Relaxed structures from a DFT study of the 180° domain wall on (010) in polar orthorhombic (Pca21) Zr0.806Ti0.194O2

They can include metastable forms and reference structures, such as a clean host or a free molecule. Learned potentials proposed many of the starting structures, and made any amorphous part.

The alloy with the wall at one place (O144Ti14Zr58), relaxed in r2SCAN+rVV10:
216
Lattice="5.0388 5.2765 0 -5.0388 5.2765 0 -0.2396 -0.1544 45.1767" pbc="T T T"
O -3.749 6.26 0.032
O 1.382 6.279 0.037
O 1.446 3.713 0.07
O -1.174 1.597 0.194
O 1.475 8.91 0.172
Zr -2.439 5.205 1.235
Zr 0.244 2.593 1.348
Zr 2.759 5.234 1.266
Zr 0.177 7.795 1.275
O -0.822 6.045 2.208
O 1.618 6.866 2.444
O -1.202 8.817 2.436
O -3.298 6.96 2.481
O -1.141 3.52 2.6
O 1.402 4.239 2.572
O 4.217 6.103 2.627
O -3.693 4.267 2.658
Ti 2.546 2.84 3.687
Zr -0.078 5.113 3.784
Ti 0.057 10.293 3.834
Zr -2.525 2.644 3.876
O -1.413 6.905 4.686
O 1.208 3.479 4.941
O 3.692 4.23 4.888
O 1.104 8.797 5.047
O -1.437 4.262 5.145
O -4.009 6.026 5.082
O 1.114 6.171 5.056
O -1.459 1.601 5.217
Zr -0.162 7.65 6.17
Zr -0.012 2.517 6.306
Ti -2.74 5.203 6.255
Zr 2.498 5.215 6.264
O -1.331 6.04 7.258
O 1.274 1.463 7.466
O 1.294 4.135 7.513
O -3.606 4.185 7.538
O -1.215 8.789 7.498
O 3.711 6.133 7.63
O 1.146 6.785 7.571
O -1.092 3.427 7.752
Zr -0.078 5.133 8.773
Zr -2.594 7.84 8.784
Zr 2.489 7.767 8.808
Zr -0.003 10.364 8.778
O -1.251 6.765 9.891
O 1.202 3.566 10.032
O -3.817 6.206 9.963
O -1.348 1.459 10.14
O -1.289 4.145 10.142
O 3.745 4.099 10.057
O 1.196 6.172 10.134
O 1.22 8.837 10.062
Zr -0.068 2.522 11.325
Zr -2.63 5.187 11.309
Zr -0.029 7.732 11.311
Zr 2.548 5.187 11.356
O 1.431 1.601 12.366
O -1.163 6.156 12.432
O -1.404 3.448 12.629
O -3.896 4.204 12.62
O 1.161 4.181 12.586
O 4.012 6.033 12.575
O -1.33 8.767 12.589
O 1.394 6.868 12.661
Zr 2.297 2.65 13.823
Ti -2.748 2.762 13.831
Zr -0.201 5.079 13.818
Ti -0.21 10.209 13.817
O 0.673 0.824 14.975
O -1.642 4.21 14.965
O 3.486 4.247 15.024
O 0.931 8.755 14.99
O 0.949 3.541 15.126
O 3.092 6.917 15.074
O -1.811 6.835 15.218
O 0.632 6.112 15.291
Zr -0.461 2.482 16.251
Zr -2.882 5.202 16.321
Zr 2.116 5.203 16.36
Zr -0.335 7.809 16.357
O -1.797 3.549 17.352
O 0.967 1.544 17.495
O 3.487 6.224 17.537
O 0.782 9.453 17.504
O 3.316 3.588 17.571
O 0.951 6.817 17.625
O 0.77 4.224 17.725
O -1.542 6.177 17.7
Ti -0.261 5.322 18.817
Zr 2.239 7.858 18.823
Zr 2.171 2.515 18.865
Zr 4.698 5.207 18.871
O -1.424 4.265 19.872
O -1.574 1.555 20.076
O -4.107 6.232 20.098
O 0.87 6.187 20.058
O 1.034 8.886 20.091
O 3.575 4.204 20.227
O -1.646 6.854 20.24
O 1.134 3.562 20.263
Zr -2.706 5.178 21.298
Zr -0.228 2.546 21.368
Zr 2.132 5.196 21.4
Zr -0.321 7.924 21.406
O -1.749 3.514 22.309
O -4.164 4.224 22.53
O 1.056 6.864 22.523
O 0.698 4.305 22.617
O 3.578 6.192 22.597
O 1.102 1.617 22.685
O -1.471 6.163 22.734
O -1.703 8.777 22.787
Ti -0.139 5.383 23.84
Zr 2.397 7.776 23.809
Zr -0.126 0.023 23.885
Ti -2.629 7.59 23.927
O 1.219 6.147 24.909
O -1.063 4.265 24.983
O -1.3 1.601 25.095
O 1.574 3.453 25.121
O -3.785 6.194 25.121
O -3.622 3.6 25.188
O -1.335 6.861 25.199
O 4.019 4.305 25.367
Zr 0.117 2.546 26.337
Zr 2.467 5.237 26.322
Zr -2.45 5.154 26.401
Zr -0.03 7.955 26.383
O 1.421 6.889 27.316
O -1.357 3.51 27.453
O 1.059 4.242 27.478
O 1.404 1.532 27.608
O 3.829 6.196 27.649
O -3.803 4.185 27.7
O -1.312 8.803 27.766
O -1.141 6.121 27.856
Zr -2.581 2.48 28.808
Ti 0.004 4.97 28.821
Zr -5.127 5.131 28.934
Zr -2.388 7.623 29.068
O 1.194 6.024 29.75
O -1.309 4.108 29.95
O 1.201 3.488 30.008
O -1.417 1.409 30.222
O 3.705 4.072 30.234
O -3.85 6.188 30.187
O 1.136 8.664 30.191
O -1.307 6.774 30.591
Zr -0.134 2.621 31.309
Zr 2.28 5.119 31.281
Zr -2.595 5.031 31.373
Ti -0.196 8.129 31.505
O -1.822 3.303 32.346
O 0.577 4.483 32.257
O -4.427 4.448 32.367
O -1.829 8.57 32.638
O 0.685 7.064 32.754
O 0.766 1.809 32.929
O 3.192 5.976 32.889
O -1.96 5.892 33.069
Ti -2.688 7.588 33.922
Zr -0.159 0.091 34.022
Zr -0.081 5.352 33.966
Zr 2.411 7.704 33.975
O 1.241 3.682 34.869
O -1.335 4.07 35.003
O 1.115 9.01 34.975
O -1.325 1.523 35.241
O 3.685 4.26 35.248
O -1.387 6.785 35.22
O 1.202 6.336 35.313
O -3.888 6.388 35.343
Zr -0.022 2.742 36.287
Zr -2.618 5.065 36.315
Zr -0.196 8.05 36.343
Ti 2.373 5.045 36.4
O 0.69 4.538 37.268
O -1.787 3.346 37.391
O 3.063 3.333 37.357
O -4.318 4.453 37.414
O 3.096 5.929 37.833
O -1.87 5.992 37.926
O 0.607 1.839 38.024
O 0.574 7.165 38.009
Zr -2.697 2.48 38.95
Zr -0.101 0.097 39.012
Zr -0.149 5.368 38.984
Zr -2.652 7.699 39.025
O 1.059 3.757 39.989
O 3.615 4.057 39.972
O -3.931 3.788 40.087
O -1.475 4.123 40.081
O -1.406 1.421 40.244
O 1.121 6.39 40.331
O -1.372 6.682 40.305
O -3.882 6.338 40.45
Zr 2.376 5.066 41.326
Zr -0.203 2.729 41.36
Ti -2.688 5.021 41.371
Zr -0.143 7.986 41.371
O -1.925 8.57 42.315
O -1.972 3.352 42.351
O 0.688 4.413 42.417
O -4.414 4.52 42.542
O -1.977 5.906 42.795
O 3.199 5.954 42.952
O 0.61 7.095 42.978
O 0.462 1.874 43.06
Ti -0.26 0.119 43.917
Zr -2.757 7.709 43.927
Zr -2.674 2.418 44.047
Zr -0.232 5.291 43.969
O 3.751 4.154 44.973
O -1.387 4.023 45.079
O -1.426 6.747 45.132

The alloy with the wall at one place (O144Ti14Zr58), relaxed in r2SCAN+rVV10:
216
Lattice="5.0388 5.2765 0 -5.0388 5.2765 0 -0.2396 -0.1544 45.1767" pbc="T T T"
O -3.782 6.256 0.022
O 1.339 6.273 0
O 1.447 3.706 0.123
O -1.21 1.615 0.156
O 1.463 8.92 0.224
Zr -2.453 5.229 1.232
Zr 2.732 5.246 1.232
Zr 0.221 2.555 1.336
Zr 0.168 7.759 1.267
O -0.773 5.995 2.208
O 1.707 6.927 2.366
O -0.715 0.737 2.491
O -3.247 6.998 2.457
O -1.121 8.768 2.534
O -1.072 3.468 2.65
O 1.488 4.264 2.642
O -3.607 4.316 2.762
Ti 2.58 2.833 3.705
Zr -0.062 5.066 3.802
Zr -2.559 2.692 3.898
Ti 0.05 10.321 3.859
O -1.425 6.789 4.723
O 1.184 6.288 4.912
O -1.322 1.478 4.978
O 1.32 3.599 5.037
O 3.813 4.107 5.007
O -3.928 6.08 5.013
O -1.315 4.129 5.2
O 1.236 8.905 5.212
Zr -0.107 7.637 6.13
Zr 0.075 2.38 6.187
Ti -2.578 5.298 6.212
Zr 2.539 5.323 6.169
O -0.887 5.868 7.139
O -3.238 6.998 7.177
O 4.182 5.961 7.317
O 1.604 6.993 7.308
O -3.218 4.433 7.712
O 1.728 4.358 7.756
O -0.785 8.592 7.774
O -0.701 3.245 7.854
Zr -2.436 2.613 8.809
Zr 0.033 5.049 8.792
Zr -2.495 7.933 8.835
Zr 0.047 10.289 8.838
O -3.705 6.331 9.838
O -1.168 6.633 9.835
O 1.348 6.302 9.948
O -1.181 1.342 9.959
O 1.349 8.953 10.133
O 1.331 3.702 10.185
O -1.175 4.004 10.19
O -1.176 9.247 10.208
Zr -2.458 5.302 11.197
Zr 0.089 7.643 11.211
Zr 0.073 2.403 11.26
Zr 2.608 5.286 11.267
O -0.712 5.909 12.234
O -3.17 7.091 12.185
O -0.594 0.543 12.347
O 1.882 7.088 12.359
O -3.273 4.412 12.842
O 1.719 4.394 12.827
O -0.695 8.532 12.848
O -0.834 3.228 12.876
Ti 0.138 10.153 13.771
Ti -2.465 2.693 13.86
Zr -0.005 5.005 13.9
Zr -2.465 7.968 13.864
O -3.909 6.245 14.805
O -1.438 1.504 14.883
O 1.183 6.288 14.922
O -1.309 6.646 14.966
O 1.34 8.897 15.103
O -1.142 9.371 15.106
O 1.319 3.664 15.213
O -1.231 4.025 15.242
Zr -0.055 2.375 16.194
Zr -2.584 5.307 16.198
Zr 2.528 5.321 16.189
Zr 0.047 7.676 16.237
O 4.261 5.916 17.217
O -3.308 7.041 17.221
O 1.787 7.088 17.208
O -0.766 5.879 17.419
O -3.375 4.397 17.796
O -0.845 8.564 17.824
O -0.738 3.273 17.872
O 1.663 4.457 17.861
Ti 0.037 4.934 18.78
Zr -2.54 2.705 18.873
Zr 2.488 2.659 18.893
Zr -0.032 10.315 18.901
O 1.104 6.289 19.804
O -1.317 1.379 19.889
O -3.819 6.319 19.982
O -1.23 4.097 20.125
O -1.386 6.742 20.089
O 1.241 3.677 20.213
O 3.756 4.046 20.219
O 1.25 8.976 20.205
Zr 2.39 5.33 21.191
Zr -0.044 2.393 21.264
Zr -2.486 5.295 21.298
Zr -0.065 7.712 21.288
O 1.687 7.074 22.189
O 4.121 5.969 22.279
O -0.792 5.913 22.437
O 1.639 1.774 22.52
O -0.966 3.35 22.759
O -3.523 4.416 22.804
O 1.596 4.399 22.819
O -0.983 8.545 22.911
Ti -0.016 4.885 23.785
Zr -2.653 2.723 23.859
Ti 2.475 2.773 23.858
Zr -0.116 10.383 23.913
O 0.882 6.218 24.801
O -1.543 1.512 25.035
O 1.116 3.539 25.026
O -1.368 4.271 25.041
O 3.59 4.191 25.181
O -1.772 6.93 25.196
O 1.103 8.885 25.195
O -4.157 6.156 25.288
Zr 2.175 5.32 26.212
Zr -0.338 7.868 26.306
Zr -0.144 2.495 26.353
Zr -2.697 5.205 26.393
O 1.192 6.922 27.244
O 0.878 4.253 27.442
O -1.537 3.505 27.505
O 3.587 6.17 27.571
O 1.135 1.567 27.697
O -3.964 4.213 27.735
O -1.463 8.794 27.745
O -1.345 6.141 27.802
Ti -0.2 4.961 28.771
Zr 2.209 7.787 28.78
Zr 4.762 5.181 28.884
Zr -2.573 7.673 29.057
O 0.983 6.049 29.696
O 1.015 3.529 29.991
O -1.493 4.15 29.953
O -1.626 1.46 30.178
O 3.521 4.121 30.217
O -4.069 6.22 30.219
O 0.951 8.692 30.201
O -1.505 6.821 30.581
Zr 2.086 5.172 31.238
Zr -0.322 2.642 31.279
Zr -2.78 5.067 31.355
Ti -0.382 8.165 31.493
O 0.411 4.508 32.242
O -1.992 3.337 32.337
O 0.444 9.743 32.371
O 3.042 3.327 32.636
O 0.521 7.089 32.732
O 0.591 1.849 32.922
O 3.031 6.007 32.86
O -2.128 5.919 33.06
Zr -0.239 5.384 33.941
Ti -2.855 7.613 33.898
Zr -0.319 0.127 34.001
Zr 2.251 7.73 33.953
O 1.101 3.718 34.865
O -1.475 4.098 34.994
O 0.974 9.041 34.968
O -1.492 1.552 35.238
O 3.549 4.293 35.245
O -1.542 6.818 35.213
O 0.993 1.139 35.335
O 1.043 6.364 35.302
Zr -0.161 2.774 36.269
Zr -2.754 5.104 36.294
Zr -0.331 8.075 36.326
Ti 2.244 5.091 36.376
O 0.571 4.566 37.261
O -1.909 3.386 37.384
O 2.945 3.371 37.353
O -4.442 4.481 37.405
O 2.976 5.961 37.829
O -1.987 6.018 37.918
O 0.491 1.876 38.015
O 0.456 7.2 38.004
Zr 2.235 7.783 38.933
Zr -0.208 0.131 38.992
Zr -0.254 5.398 38.965
Zr -2.758 7.728 39.006
O 0.967 3.787 39.985
O 3.526 4.081 39.964
O -1.565 4.152 40.078
O 1.022 9.101 40.087
O -1.507 1.457 40.238
O 1.016 6.418 40.325
O -1.483 6.707 40.306
O -3.985 6.367 40.445
Ti -2.765 5.069 41.343
Zr 2.293 5.1 41.306
Zr -0.285 2.753 41.355
Zr -0.23 8.015 41.356
O 3.046 3.338 42.316
O -2.027 3.405 42.362
O 0.623 4.442 42.412
O -4.471 4.556 42.538
O -2.042 5.952 42.79
O 3.14 5.997 42.926
O 0.538 7.146 42.977
O 0.409 1.919 43.065
Ti -0.322 0.157 43.896
Zr 2.237 2.455 43.926
Zr -0.318 5.324 43.932
Zr 2.308 7.725 44.035
O 3.729 4.16 44.959
O -1.406 4.036 45.083
O -1.484 6.751 45.158
